Relaxed crystal structures

LuMgCuAs2 (P3m1), relaxed in HSE06:
{"group": "P3m1", "cell": {"a": 4.137, "c": 6.808}, "sites": [["Lu", "1a", 0, 0, 0], ["Mg", "1b", "1/3", "2/3", 0.4011], ["Cu", "1c", "2/3", "1/3", 0.6646], ["As", "1b", "1/3", "2/3", 0.7778], ["As", "1c", "2/3", "1/3", 0.2528]]}

SrMg2As2 (P-3m1), relaxed in HSE06:
{"group": "P-3m1", "cell": {"a": 4.418, "c": 7.41}, "sites": [["Sr", "1a", 0, 0, 0], ["Mg", "2d", "1/3", "2/3", 0.6285], ["As", "2d", "1/3", "2/3", 0.2622]]}

MgZnAs4 (F222), relaxed in HSE06:
{"group": "F222", "cell": {"a": 11.153, "b": 10.809, "c": 4.523}, "sites": [["Mg", "4a", 0, 0, 0], ["Zn", "4c", 0.25, 0.25, 0.25], ["As", "16k", 0.1546, 0.1014, 0.6162]]}

MgCdAs4 (F222), relaxed in HSE06:
{"group": "F222", "cell": {"a": 11.202, "b": 11.363, "c": 4.662}, "sites": [["Mg", "4a", 0, 0, 0], ["Cd", "4c", 0.25, 0.25, 0.25], ["As", "16k", 0.154, 0.0942, 0.625]]}

MgBeAs4 (F222), relaxed in HSE06:
{"group": "F222", "cell": {"a": 11.041, "b": 10.301, "c": 4.339}, "sites": [["Mg", "4a", 0, 0, 0], ["Be", "4c", 0.25, 0.25, 0.25], ["As", "16k", 0.1558, 0.1098, 0.6016]]}

MgSbAs (I212121), relaxed in HSE06:
{"group": "I2_12_12_1", "cell": {"a": 8.653, "b": 7.771, "c": 4.829}, "sites": [["As", "4a", 0.061, 0, 0.25], ["Sb", "4b", 0.25, 0.7821, 0], ["Mg", "4c", 0, 0.25, 0.8907]]}

MgAl2As2 (R-3m), relaxed in HSE06:
{"group": "R-3m", "cell": {"a": 3.868, "c": 24.782}, "sites": [["Mg", "3a", 0, 0, 0], ["As", "6c", 0, 0, 0.2636], ["Al", "6c", 0, 0, 0.4481]]}

LiYMgAs2 (P3m1), relaxed in HSE06:
{"group": "P3m1", "cell": {"a": 4.233, "c": 6.939}, "sites": [["Y", "1a", 0, 0, 0], ["Mg", "1b", "1/3", "2/3", 0.3967], ["Li", "1c", "2/3", "1/3", 0.6547], ["As", "1b", "1/3", "2/3", 0.7759], ["As", "1c", "2/3", "1/3", 0.2527]]}
